Relaxed point defects in AgIn5Se8 (P-42m)

Each is one defect in a periodic cell, named by the atoms that it adds and removes. Nearby atoms may have rearranged, and its site needn't be the most stable one. Unless it was free, the lattice is the bulk crystal's, which may come from another functional.

In in place of one Se atom (Ag4In21Se31, charge +1), relaxed in r2SCAN+rVV10:
56
Lattice="11.5992 0 0 0 11.5992 0 0 0 11.759" pbc="T T T"
Ag 0.05 0.018 0.143
Ag 5.795 5.8 0.053
Se 4.208 1.461 1.285
Se 10 1.644 1.286
Se 7.389 4.139 1.318
Se 1.534 4.212 1.3
Se 1.663 9.936 1.269
Se 7.446 9.947 1.307
Se 4.175 7.362 1.367
Se 9.992 7.379 1.357
In 5.796 8.714 2.84
In 11.584 8.709 2.841
In 8.696 11.597 2.811
In 5.752 2.922 2.857
In 11.559 2.897 2.879
In 2.882 5.793 2.904
In 8.661 5.786 2.855
In 2.834 11.549 2.886
Se 1.259 1.289 4.526
Se 7.137 1.319 4.499
Se 10.274 4.495 4.538
Se 7.096 7.127 4.536
Se 4.484 10.3 4.526
Se 10.317 10.34 4.519
Se 4.403 4.41 4.561
Se 1.296 7.147 4.553
In 8.729 8.72 5.82
In 8.751 2.862 5.913
In 2.881 8.752 5.918
In 2.841 2.819 5.959
Se 7.074 4.479 7.114
Se 4.5 7.051 7.098
Se 10.325 7.11 7.132
Se 4.49 1.199 7.163
Se 7.139 10.302 7.164
Se 10.391 1.389 7.333
Se 1.223 4.4 7.271
Se 1.409 10.375 7.324
In 5.82 2.815 8.736
In 8.715 0.026 8.846
In 2.828 5.847 8.761
In 8.651 5.851 8.768
In 0.009 8.724 8.825
In 5.821 8.663 8.777
In 3.016 0.018 9.2
In 11.564 2.998 9.295
Se 4.178 4.173 10.287
Se 7.345 7.361 10.345
Se 7.327 1.563 10.369
Se 1.541 7.351 10.369
Se 4.257 9.737 10.437
Se 10.096 10.101 10.378
Se 9.702 4.297 10.465
In 2.25 2.226 10.906
Ag 11.483 5.791 11.635
Ag 5.812 11.449 11.628

In in place of one Se atom (Ag4In21Se31, charge +3), relaxed in r2SCAN+rVV10:
56
Lattice="11.5992 0 0 0 11.5992 0 0 0 11.759" pbc="T T T"
Ag 5.916 5.929 0.181
Se 10.251 1.52 1.152
Se 1.537 10.176 1.183
Se 7.469 4.167 1.338
Se 7.471 9.904 1.273
Se 4.412 1.37 1.408
Se 1.41 4.41 1.396
Se 4.181 7.443 1.383
Se 9.984 7.406 1.368
In 8.801 11.574 2.686
In 0.014 8.772 2.782
In 11.52 2.874 2.907
In 5.864 2.986 2.929
In 8.697 5.822 2.908
In 5.834 8.743 2.881
In 2.834 11.517 2.925
In 2.971 5.863 2.969
Se 7.21 1.264 4.42
Se 1.272 1.298 4.533
Se 1.294 7.185 4.527
Se 10.295 10.316 4.498
Se 4.432 4.415 4.624
Se 10.289 4.479 4.581
Se 7.08 7.114 4.573
Se 4.484 10.312 4.573
In 8.7 8.722 5.846
In 8.715 2.838 5.889
In 2.895 8.72 5.932
In 2.823 2.823 5.964
Se 10.296 1.192 7.192
Se 7.046 4.394 7.184
Se 4.452 7.02 7.193
Se 10.28 7.085 7.175
Se 1.241 10.289 7.231
Se 7.085 10.282 7.215
Se 4.265 1.169 7.399
Se 1.203 4.282 7.42
In 5.791 2.755 8.841
In 8.659 5.751 8.83
In 2.766 5.832 8.864
In 5.73 8.685 8.857
In 11.53 8.669 8.869
In 8.66 11.555 8.885
In 11.474 2.647 9.088
In 2.611 11.538 9.141
Se 7.414 7.424 10.346
Se 7.365 1.548 10.435
Se 9.818 4.078 10.447
Se 4.255 4.256 10.409
Se 1.518 7.392 10.441
Se 4.059 9.856 10.458
Se 10.33 10.344 10.464
Ag 0.587 0.588 11.104
Ag 11.301 5.881 11.478
Ag 5.869 11.33 11.525
In 2.56 2.531 11.617

In in place of one Se atom (Ag4In21Se31, charge -1), relaxed in r2SCAN+rVV10:
56
Lattice="11.5992 0 0 0 11.5992 0 0 0 11.759" pbc="T T T"
Ag 11.558 11.501 0.384
Se 7.445 4.166 1.298
Se 4.237 7.377 1.332
Se 10.048 7.383 1.327
Se 7.46 9.976 1.334
Se 4.363 1.483 1.428
Se 9.964 1.643 1.405
Se 1.552 4.252 1.409
Se 1.712 9.891 1.372
In 8.681 5.828 2.823
In 5.812 8.723 2.84
In 8.632 0.025 2.914
In 11.562 2.927 2.947
In 5.851 2.969 2.904
In 2.907 5.867 2.906
In 11.593 8.69 2.888
In 2.911 11.57 2.926
Se 4.518 4.547 4.535
Se 7.131 7.146 4.531
Se 10.292 10.307 4.531
Se 1.344 1.346 4.554
Se 7.063 1.332 4.598
Se 10.22 4.527 4.562
Se 1.308 7.136 4.574
Se 4.508 10.257 4.574
In 8.673 2.911 5.945
In 2.95 2.953 5.9
In 8.725 8.722 5.896
In 2.892 8.705 5.954
Se 4.512 1.275 7.105
Se 10.303 1.296 7.094
Se 1.283 4.525 7.096
Se 7.058 4.527 7.206
Se 4.528 7.072 7.181
Se 10.293 7.108 7.202
Se 1.333 10.316 7.205
Se 7.123 10.273 7.233
In 8.742 0.085 8.808
In 5.762 2.843 8.792
In 2.832 5.786 8.782
In 0.038 8.732 8.834
In 8.688 5.801 8.913
In 5.763 8.703 8.921
In 2.706 0.325 9.03
In 0.305 2.696 8.998
Se 10.038 4.165 10.248
Se 4.047 4.066 10.326
Se 4.167 10.059 10.298
Se 7.378 1.62 10.353
Se 7.312 7.335 10.422
Se 1.6 7.38 10.362
Se 10.134 10.167 10.358
In 1.874 1.88 11.381
Ag 11.537 5.767 11.627
Ag 5.851 11.503 11.636
Ag 5.704 5.665 11.736

In in place of one Se atom (Ag4In21Se31, charge -3), loosely relaxed in r2SCAN+rVV10:
56
Lattice="11.5992 0 0 0 11.5992 0 0 0 11.759" pbc="T T T"
Ag 5.942 11.5 0.033
Ag 5.746 5.806 0.071
Ag 11.583 0.022 0.199
Se 9.863 1.723 1.154
Se 1.657 9.851 1.151
Se 4.3 1.487 1.33
Se 1.551 4.261 1.325
Se 7.337 4.147 1.351
Se 4.13 7.373 1.398
Se 9.981 7.433 1.449
Se 7.504 9.949 1.481
In 8.812 0.127 2.839
In 11.452 2.969 2.83
In 2.781 11.56 2.805
In 5.707 2.898 2.917
In 2.865 5.744 2.943
In 8.456 5.898 2.873
In 5.784 8.644 2.909
In 0.017 8.846 2.859
In 0.949 1.113 4.464
Se 10.148 4.698 4.486
Se 6.704 6.859 4.525
Se 4.526 10.285 4.504
Se 10.684 10.763 4.477
Se 7.179 1.372 4.561
Se 1.303 7.2 4.561
Se 4.244 4.25 4.655
In 8.955 8.469 5.362
In 8.725 3.035 5.854
In 2.975 8.725 5.858
In 2.657 2.547 6.049
Se 7.304 10.113 7.073
Se 10.33 1.423 7.171
Se 4.512 7.1 7.214
Se 4.637 1.224 7.261
Se 1.371 4.523 7.297
Se 7.132 4.535 7.287
Se 10.387 6.999 7.321
Se 1.381 10.277 7.25
In 8.663 11.579 8.738
In 5.925 8.748 8.794
In 5.786 2.918 8.902
In 0.028 2.977 8.929
In 2.884 5.882 8.94
In 11.559 8.679 8.901
In 2.995 11.592 8.918
In 8.767 5.84 8.961
Se 7.407 1.561 10.334
Se 1.574 1.539 10.389
Se 4.182 4.222 10.409
Se 7.357 7.383 10.441
Se 4.312 9.966 10.393
Se 10.028 10.12 10.352
Se 10.005 4.193 10.498
Se 1.632 7.513 10.468
Ag 11.57 5.923 11.736

In in place of one Se atom (Ag4In21Se31, charge +2, atomic moments summing to 0.6 μB), relaxed in r2SCAN+rVV10:
56
Lattice="11.5992 0 0 0 11.5992 0 0 0 11.759" pbc="T T T"
Ag 5.912 5.888 0.161
Se 10.234 1.478 1.219
Se 1.539 10.15 1.187
Se 7.46 4.139 1.348
Se 7.455 9.944 1.296
Se 4.325 1.425 1.354
Se 1.401 4.41 1.422
Se 4.19 7.417 1.373
Se 9.962 7.411 1.365
In 11.589 8.78 2.78
In 8.757 11.598 2.754
In 11.51 2.87 2.92
In 5.823 2.968 2.915
In 8.688 5.811 2.9
In 5.826 8.741 2.866
In 2.822 11.533 2.905
In 2.961 5.861 2.965
Se 1.279 1.303 4.544
Se 7.165 1.288 4.474
Se 1.281 7.179 4.509
Se 4.472 10.304 4.549
Se 10.292 10.317 4.52
Se 4.422 4.415 4.618
Se 10.271 4.48 4.59
Se 7.082 7.123 4.564
In 8.717 2.844 5.926
In 2.883 8.708 5.913
In 8.716 8.709 5.853
In 2.845 2.81 5.988
Se 7.043 4.417 7.187
Se 4.458 7.01 7.158
Se 10.294 7.073 7.173
Se 1.288 10.282 7.218
Se 7.103 10.273 7.208
Se 4.357 1.155 7.317
Se 10.33 1.265 7.265
Se 1.203 4.263 7.427
In 5.782 2.751 8.812
In 2.769 5.834 8.832
In 8.664 5.756 8.828
In 5.77 8.647 8.834
In 11.552 8.689 8.839
In 8.671 11.574 8.878
In 11.534 2.686 9.249
In 2.702 11.522 9.165
Se 7.36 1.564 10.418
Se 4.239 4.248 10.383
Se 1.535 7.404 10.413
Se 7.42 7.399 10.352
Se 4.157 9.792 10.443
Se 10.309 10.318 10.445
Se 9.796 4.144 10.474
Ag 0.571 0.529 11.095
In 2.426 2.56 11.488
Ag 11.358 5.891 11.509
Ag 5.849 11.381 11.549

In in place of one Ag atom (Ag3In21Se32, charge +2), relaxed in r2SCAN+rVV10:
56
Lattice="11.5992 0 0 0 11.5992 0 0 0 11.759" pbc="T T T"
Ag 0.012 5.785 0.04
Ag 5.794 5.805 0.03
In 0.01 11.587 0.021
Ag 5.81 11.593 0.034
Se 4.209 1.596 1.349
Se 1.65 4.162 1.318
Se 7.44 4.162 1.326
Se 10.005 7.392 1.348
Se 1.617 9.984 1.34
Se 7.434 9.95 1.316
Se 10.018 1.582 1.363
Se 4.183 7.413 1.365
In 2.937 0.057 2.917
In 5.788 2.939 2.862
In 0.053 2.968 2.904
In 2.898 5.792 2.869
In 8.663 5.813 2.862
In 5.806 8.7 2.867
In 11.543 8.665 2.917
In 8.628 11.546 2.901
Se 7.101 1.33 4.538
Se 10.268 4.497 4.539
Se 1.308 7.117 4.549
Se 4.483 10.289 4.548
Se 1.287 1.313 4.563
Se 4.48 4.5 4.564
Se 7.1 7.12 4.563
Se 10.286 10.314 4.562
In 2.903 2.899 5.891
In 8.698 2.901 5.885
In 2.912 8.686 5.887
In 8.699 8.7 5.889
Se 4.515 1.291 7.182
Se 10.322 1.278 7.166
Se 1.311 4.493 7.215
Se 7.101 4.495 7.199
Se 4.523 7.076 7.167
Se 10.305 7.083 7.178
Se 1.298 10.297 7.188
Se 7.105 10.291 7.214
In 8.641 0.083 8.836
In 11.519 2.958 8.837
In 0.038 8.648 8.829
In 2.948 11.552 8.829
In 5.782 2.923 8.884
In 2.914 5.825 8.879
In 8.674 5.813 8.881
In 5.779 8.683 8.875
Se 1.556 1.572 10.38
Se 7.372 1.614 10.416
Se 4.179 4.21 10.406
Se 9.99 4.231 10.415
Se 1.584 7.399 10.407
Se 7.39 7.417 10.405
Se 4.207 10.013 10.407
Se 10.022 10.045 10.381

One interstitial Ag atom (Ag9In40Se64, charge +1), relaxed in r2SCAN+rVV10:
113
Lattice="-11.5992 -11.5992 0 11.5992 -11.5992 0 0 -11.5992 11.759" pbc="T T T"
Ag 2.894 -20.293 0.021
Ag -5.792 -17.402 0.006
Ag 0.012 -11.599 0.005
Ag 5.802 -11.596 0.033
Ag 0.004 -5.799 0.025
Ag 5.947 -17.258 0.213
Ag 11.457 -11.748 0.212
Se -1.654 -21.583 1.378
Se -4.209 -18.994 1.381
Se -7.403 -15.803 1.36
Se -1.647 -15.764 1.38
Se 4.172 -15.758 1.382
Se -9.986 -13.243 1.387
Se -4.186 -13.227 1.389
Se 1.583 -13.201 1.381
Se 7.392 -13.202 1.382
Se -1.609 -10.009 1.36
Se 4.182 -9.994 1.367
Se -4.168 -7.425 1.391
Se 1.59 -7.402 1.376
Se -1.615 -4.194 1.361
Se 1.351 -18.755 1.459
Se -7.17 -10.233 1.459
In -0.059 -20.33 2.933
In -2.904 -17.402 2.897
In 2.929 -17.358 2.939
In -5.802 -14.519 2.891
In -0.015 -14.501 2.897
In 5.806 -14.492 2.912
In -8.716 -11.666 2.941
In -2.887 -11.615 2.889
In 2.906 -11.612 2.887
In 8.688 -11.621 2.913
In -5.751 -8.684 2.947
In -0.006 -8.714 2.883
In 5.795 -8.711 2.886
In -2.87 -5.804 2.904
In 2.908 -5.811 2.883
In -0.01 -2.934 2.905
Se -1.281 -24.505 4.582
Se -4.489 -21.891 4.576
Se 1.324 -21.887 4.558
Se -7.084 -18.697 4.579
Se -1.299 -18.689 4.598
Se 4.504 -18.705 4.582
Se -10.279 -16.111 4.576
Se -4.492 -16.099 4.578
Se 1.3 -16.087 4.587
Se 7.119 -16.105 4.571
Se -7.076 -12.914 4.598
Se -1.289 -12.895 4.588
Se 4.505 -12.898 4.589
Se -4.472 -10.313 4.587
Se 1.31 -10.302 4.568
Se -1.276 -7.107 4.587
In -2.888 -26.104 5.886
In 2.903 -26.097 5.884
In -2.897 -20.292 5.888
In 2.903 -20.297 5.915
In 8.702 -20.295 5.882
In -2.903 -14.49 5.883
In 2.899 -14.497 5.886
In 2.901 -8.693 5.852
Se -1.301 -27.705 7.203
Se -4.5 -24.508 7.188
Se 1.302 -24.494 7.187
Se -7.118 -21.885 7.205
Se -1.302 -21.891 7.194
Se 4.493 -21.902 7.203
Se -10.299 -18.702 7.188
Se -4.497 -18.69 7.177
Se 1.293 -18.702 7.194
Se 7.087 -18.71 7.189
Se -7.098 -16.085 7.189
Se -1.315 -16.094 7.192
Se 4.484 -16.106 7.194
Se -4.509 -12.9 7.193
Se 1.279 -12.916 7.173
Se -1.326 -10.312 7.182
In 2.875 -28.961 8.837
In -5.738 -20.336 8.838
In 11.556 -20.287 8.822
In 2.923 -11.666 8.825
In -2.921 -29.002 8.868
In -5.777 -26.135 8.863
In 0.004 -26.092 8.867
In 5.813 -26.104 8.887
In -2.878 -23.22 8.861
In 2.9 -23.209 8.89
In 8.688 -23.212 8.885
In 0.01 -20.312 8.887
In 5.809 -20.316 8.89
In -2.894 -17.404 8.88
In 2.897 -17.41 8.886
In 0.004 -14.523 8.879
Se -10.218 -21.832 10.311
Se -7.155 -18.771 10.316
Se -1.62 -30.621 10.379
Se -4.178 -27.395 10.411
Se 1.642 -27.354 10.397
Se -7.4 -24.84 10.375
Se -1.579 -24.795 10.396
Se 4.228 -24.79 10.401
Se -4.136 -21.579 10.392
Se 1.622 -21.593 10.409
Se 7.413 -21.605 10.416
Se -1.576 -18.988 10.393
Se 4.218 -18.997 10.395
Se -4.153 -15.771 10.4
Se 1.61 -15.802 10.408
Se -1.61 -13.227 10.38
Ag -0.155 -28.835 11.556
Ag -5.65 -23.343 11.564
